Relaxed structures: Fm-3m Al(110) on Fddd BaAu2P4(001)

8 cells of Al(110) on 3 of BaAu2P4(001), with [1-10] along [110]; the film is strained by +0.3% and −3.2% in the plane and +1.6% along its normal. The learned potential PET-MAD placed the film on the substrate, for up to three pairs of terminations. DFT then relaxed up to 6 Å on each side of the interface, with the rest of the substrate held and the rest of the film rigid, and the same atoms of each slab alone.

The interface (Al72Au30Ba15P60), relaxed in r2SCAN+rVV10:
177
Lattice="5.5135 0 0 -0.5301 15.772 0 0 0 53.76" pbc="T T F"
Au 1.675 5.246 7.414
Au 3.336 10.503 7.414
Au -0.517 15.761 7.414
P 5.386 2.303 7.618
P 1.831 2.925 7.596
P 1.534 7.561 7.618
P 3.492 8.183 7.596
P 3.195 12.818 7.618
P -0.36 13.44 7.596
Ba 4.431 5.254 9.208
Ba 0.578 10.511 9.208
Ba 2.239 15.769 9.208
P 0.238 1.708 10.961
P 1.428 3.551 10.961
P 1.899 6.966 10.961
P 3.09 8.809 10.961
P 3.561 12.223 10.961
P 4.751 14.066 10.961
Au 3.59 2.629 11.111
Au -0.262 7.886 11.111
Au 1.399 13.144 11.111
Au 2.757 0 12.817
Au 4.418 5.257 12.817
Au 0.566 10.515 12.817
P 0.591 0.924 12.998
P 1.07 4.333 12.998
P 2.252 6.182 12.998
P 2.731 9.591 12.998
P 3.913 11.439 12.998
P 4.393 14.848 12.998
Ba 3.587 2.629 14.709
Ba -0.265 7.886 14.709
Ba 1.396 13.143 14.709
P 1.059 0.285 16.421
P 0.602 4.972 16.421
P 2.72 5.542 16.421
P 2.263 10.23 16.421
P 4.381 10.8 16.421
P 3.924 15.487 16.421
Au 0.831 2.629 16.601
Au 2.492 7.886 16.601
Au 4.153 13.143 16.601
Au 3.587 2.629 18.283
Au -0.265 7.886 18.283
Au 1.396 13.143 18.283
P 3.816 0.285 18.463
P 3.359 4.972 18.463
P -0.036 5.542 18.463
P 5.02 10.23 18.463
P 1.625 10.8 18.463
P 1.167 15.487 18.463
Ba 0.831 2.629 20.175
Ba 2.492 7.886 20.175
Ba 4.153 13.143 20.175
P 3.348 0.924 21.886
P 3.827 4.333 21.886
P 5.009 6.182 21.886
P -0.025 9.591 21.886
P 1.156 11.439 21.886
P 1.636 14.848 21.886
Au 0 0 22.067
Au 1.661 5.257 22.067
Au 3.322 10.515 22.067
Au 0.831 2.629 23.748
Au 2.492 7.886 23.748
Au 4.153 13.143 23.748
P 2.996 1.705 23.929
P 4.178 3.553 23.929
P 4.657 6.962 23.929
P 0.326 8.81 23.929
P 0.805 12.219 23.929
P 1.987 14.067 23.929
Ba 0 0 25.64
Ba 1.661 5.257 25.64
Ba 3.322 10.515 25.64
P 2.528 2.344 27.352
P 4.647 2.914 27.352
P 4.189 7.601 27.352
P 0.794 8.171 27.352
P 0.337 12.858 27.352
P 2.455 13.428 27.352
Au 2.757 0 27.532
Au 4.418 5.257 27.532
Au 0.565 10.515 27.532
Au 5.488 0.029 29.229
Au 1.534 5.29 29.237
Au 3.407 10.456 29.212
P 5.253 2.36 29.401
P 1.854 2.94 29.396
P 1.41 7.638 29.413
P 3.567 8.109 29.408
P 3.128 12.804 29.381
P -0.301 13.472 29.373
Ba 0.69 10.821 31.019
Ba 2.235 15.544 31.145
Ba 3.983 4.779 31.381
P 0.337 1.576 32.489
P 2.876 8.983 32.515
P 1.732 7.098 32.702
Au 5.033 7.99 32.675
P 0.002 13.74 32.881
P 1.091 3.606 32.994
P 4.025 12.169 33.039
Au 3.914 1.539 33.98
Au 1.948 12.827 34.254
Al -0.279 15.6 34.35
Al 2.406 10.299 34.471
Al -0.248 11.19 34.915
Al 2.501 3.45 34.966
Al 5.262 3.562 34.98
Al 2.451 7.301 34.974
Al 5.182 7.301 35.095
Al 2.297 15.292 35.092
Al 1.237 1.394 36.439
Al 3.821 5.367 36.392
Al 3.586 13.197 36.374
Al 1.085 5.409 36.473
Al 0.999 9.217 36.471
Al 3.78 9.295 36.462
Al 0.763 13.275 36.484
Al 4.031 1.453 36.56
Al 2.299 11.262 37.846
Al 4.886 15.197 37.838
Al 2.541 3.379 37.863
Al 5.299 3.418 37.878
Al 2.444 7.31 37.903
Al 5.169 7.303 37.929
Al 5.068 11.244 37.851
Al 2.161 15.225 37.866
Al 1.238 1.407 39.282
Al 3.994 1.402 39.342
Al 1.105 5.347 39.301
Al 3.853 5.328 39.313
Al 0.983 9.294 39.318
Al 3.747 9.305 39.311
Al 0.844 13.227 39.31
Al 3.601 13.236 39.282
Al 2.562 3.371 40.741
Al 5.319 3.371 40.741
Al 2.43 7.314 40.741
Al 5.186 7.314 40.741
Al 2.297 11.257 40.741
Al 5.054 11.257 40.741
Al 2.165 15.2 40.741
Al 4.921 15.2 40.741
Al 1.251 1.399 42.195
Al 4.008 1.399 42.195
Al 1.118 5.341 42.195
Al 3.875 5.341 42.195
Al 0.986 9.284 42.195
Al 3.743 9.284 42.195
Al 0.853 13.227 42.195
Al 3.61 13.227 42.195
Al 2.563 3.372 43.589
Al 5.32 3.372 43.589
Al 2.431 7.315 43.589
Al 5.188 7.315 43.589
Al 2.299 11.258 43.589
Al 5.055 11.258 43.589
Al 2.166 15.201 43.589
Al 4.923 15.201 43.589
Al 1.25 1.4 45.063
Al 4.007 1.4 45.063
Al 1.117 5.343 45.063
Al 3.874 5.343 45.063
Al 0.985 9.286 45.063
Al 3.742 9.286 45.063
Al 0.853 13.229 45.063
Al 3.609 13.229 45.063
Al 2.564 3.374 46.419
Al 5.321 3.374 46.419
Al 2.431 7.317 46.419
Al 5.188 7.317 46.419
Al 2.299 11.26 46.419
Al 5.056 11.26 46.419
Al 2.166 15.203 46.419
Al 4.923 15.203 46.419

The strained slab of Fm-3m Al(110) alone (Al72), relaxed in r2SCAN+rVV10:
72
Lattice="5.5135 0 0 -0.5301 15.772 0 0 0 25.6" pbc="T T F"
Al 2.53 3.38 7.114
Al 5.287 3.38 7.114
Al 2.398 7.323 7.114
Al 5.154 7.323 7.114
Al 2.265 11.266 7.114
Al 5.022 11.266 7.114
Al 2.133 15.209 7.114
Al 4.889 15.209 7.114
Al 1.218 1.409 8.485
Al 3.975 1.409 8.485
Al 1.086 5.352 8.485
Al 3.843 5.352 8.485
Al 0.953 9.295 8.485
Al 3.71 9.295 8.485
Al 0.821 13.238 8.485
Al 3.577 13.238 8.485
Al 2.53 3.38 9.929
Al 5.287 3.38 9.929
Al 2.398 7.323 9.929
Al 5.155 7.323 9.929
Al 2.265 11.266 9.929
Al 5.022 11.266 9.929
Al 2.133 15.209 9.929
Al 4.889 15.209 9.93
Al 1.218 1.409 11.339
Al 3.975 1.409 11.339
Al 1.085 5.352 11.339
Al 3.842 5.352 11.339
Al 0.953 9.295 11.339
Al 3.71 9.295 11.339
Al 0.82 13.238 11.339
Al 3.577 13.238 11.339
Al 2.53 3.381 12.796
Al 5.287 3.381 12.796
Al 2.397 7.324 12.796
Al 5.154 7.324 12.796
Al 2.265 11.267 12.796
Al 5.022 11.267 12.796
Al 2.132 15.21 12.796
Al 4.889 15.21 12.796
Al 1.218 1.408 14.25
Al 3.975 1.408 14.25
Al 1.086 5.351 14.25
Al 3.843 5.351 14.25
Al 0.953 9.294 14.25
Al 3.71 9.294 14.25
Al 0.821 13.237 14.25
Al 3.578 13.237 14.25
Al 2.531 3.382 15.644
Al 5.288 3.382 15.644
Al 2.399 7.325 15.644
Al 5.155 7.325 15.644
Al 2.266 11.268 15.644
Al 5.023 11.268 15.644
Al 2.134 15.211 15.644
Al 4.89 15.211 15.644
Al 1.218 1.41 17.118
Al 3.974 1.41 17.118
Al 1.085 5.353 17.118
Al 3.842 5.353 17.118
Al 0.953 9.296 17.118
Al 3.709 9.296 17.118
Al 0.82 13.239 17.118
Al 3.577 13.239 17.118
Al 2.531 3.383 18.474
Al 5.288 3.383 18.474
Al 2.399 7.326 18.474
Al 5.156 7.326 18.474
Al 2.266 11.269 18.474
Al 5.023 11.269 18.474
Al 2.134 15.212 18.474
Al 4.891 15.212 18.474
